Relaxed surfaces of InAs3O9 (P21/c)

Miller indices refer to the conventional cell with roughly a = 7.2 Å, b = 10.1 Å, c = 13.8 Å, beta = 121.0°. A slab's termination, or an adsorbate's site, needn't be the most stable one. Unless it was free, the lattice is the bulk crystal's, which may come from another functional.

A (001) slab (12 As, 4 In and 36 O atoms), relaxed in r2SCAN with the first 16 atoms held:
52
Lattice="7.1668 0 0 0 10.0723 0 0 0 25.9653" pbc="T T F"
O 2.733 8.768 10.99
O 1.1 1.175 11.091
As 0.058 2.335 11.59
O 0.679 3.821 11.922
O 2.477 6.228 12.19
O 3.936 1.692 12.344
As 2.337 7.866 12.295
O 0.763 8.361 12.885
O 6.536 1.711 13.08
O 3.363 8.38 13.621
As 4.962 2.206 13.67
O 4.821 3.844 13.775
O 6.62 6.251 14.044
As 0.074 7.738 14.375
O 6.199 8.897 14.874
O 4.565 1.304 14.975
O 3.343 3.322 7.112
O 1.487 1.209 7.853
As 2.271 2.666 8.1
O 5.433 7.055 8.131
O 3.345 8.94 8.368
As 3.95 7.545 9.01
O 1.32 3.584 9.13
O 2.9 6.296 9.142
O 0.18 8.812 9.15
As 6.511 7.438 9.485
In 1.85 10.016 9.461
O 3.429 1.634 9.591
O 0.094 6.175 10.2
O 5.053 7.814 10.407
O 5.86 2.344 10.485
In 1.855 5.038 10.53
As 4.165 2.52 10.803
O 3.766 4.098 10.886
O 3.532 5.974 15.08
As 3.133 7.552 15.162
In 5.444 5.034 15.435
O 1.438 7.728 15.48
O 2.246 2.258 15.558
O 0.037 3.897 15.765
O 3.869 8.438 16.375
In 5.448 0.057 16.504
As 0.787 2.634 16.481
O 7.119 1.26 16.815
O 4.399 3.776 16.823
O 5.978 6.489 16.836
As 3.348 2.528 16.956
O 3.954 1.132 17.597
O 1.865 3.017 17.835
As 5.027 7.406 17.866
O 5.811 8.864 18.112
O 3.956 6.75 18.854

A (011) slab (24 As, 8 In and 72 O atoms), relaxed in r2SCAN with the first 64 atoms held:
104
Lattice="7.1668 0 0 -0.0659 15.5295 0 0 0 32.0583" pbc="T T F"
O -0.002 4.516 11.537
O 0.033 12.579 11.537
As 6.654 14.122 11.627
O 4.755 8.423 11.803
O 4.922 13.972 11.813
O 3.003 0.439 11.959
O 4.23 3.63 12.433
O 2.245 5.626 12.579
O 2.411 11.176 12.589
As 0.512 5.476 12.765
O 7.134 7.019 12.855
O 0.002 15.082 12.855
As 3.608 4.846 13.349
O 1.205 2.204 13.617
O 2.667 13.736 13.744
In 1.885 0.191 13.757
In 5.435 7.965 13.768
O 6.554 9.78 13.809
O 4.65 5.978 13.908
As 2.271 12.158 13.904
O 0.319 4.689 14.327
O 3.619 8.755 14.542
O 0.697 12.03 14.664
O 3.584 0.943 14.836
As 1.346 3.346 14.796
O 2.92 4.117 14.79
As 0.008 10.492 15.155
O 3.297 11.482 15.155
O 6.284 7.663 15.73
As 3.104 9.815 15.685
O 1.034 15.267 15.697
O 1.371 9.607 15.803
O 5.861 0.994 16.255
O 0.949 2.938 16.329
As 4.129 0.787 16.374
O 6.133 10.864 16.361
As 0.058 0.11 16.903
O 3.87 14.649 16.903
O 3.649 9.659 17.222
O 4.313 6.485 17.268
As 5.887 7.255 17.263
O 6.47 14.101 17.395
O 3.614 1.847 17.516
O 6.913 5.912 17.731
O 0.679 0.822 18.249
O 2.583 4.623 18.15
As 4.896 13.973 18.154
In 1.797 2.637 18.29
In 5.348 10.41 18.301
O 4.5 12.395 18.314
O 6.028 8.397 18.441
As 3.625 5.755 18.709
O 0.099 3.583 19.204
O -0.002 11.049 19.204
As 6.72 5.125 19.293
O 4.988 4.975 19.479
O 4.755 14.955 19.469
O 3.003 6.971 19.626
O 4.23 10.163 20.099
O 2.245 12.159 20.245
O 2.477 2.179 20.255
As 0.512 12.009 20.431
O 0.068 6.085 20.521
O -0.033 13.552 20.521
O 3.884 9.518 6.861
O 0.75 9.092 7.793
O 6.198 1.002 7.864
As 3.931 9.772 8.434
As 7.041 9.259 9.123
O 5.536 10.162 9.099
O 3.081 10.977 9.217
O 3.669 8.184 9.333
As 5.812 0.721 9.386
O 4.188 15.434 9.582
O 6.397 7.645 9.651
O 6.821 15.048 10.141
As 4.846 7.543 10.397
O 5.719 2.04 10.463
O 4.535 5.874 10.525
O 0.56 9.884 10.525
In 1.742 11.564 10.648
O 2.472 13.581 10.569
In 5.355 3.997 10.73
As 3.546 14.733 11.037
As 3.62 11.398 21.021
In 1.878 6.605 21.328
In 5.425 14.567 21.41
O 6.673 0.718 21.533
O 2.698 4.727 21.534
O 4.695 12.55 21.489
O 1.513 8.562 21.596
As 2.386 3.058 21.661
O 0.346 11.083 21.917
O 0.836 2.957 22.407
O 2.979 10.697 22.476
O 3.564 2.417 22.725
As 1.421 9.88 22.673
O 4.086 15.154 22.841
As 0.192 1.342 22.935
O 1.697 0.44 22.96
As 3.301 0.83 23.624
O 1.035 9.599 24.194
O 6.482 1.509 24.266
O 3.349 1.083 25.197
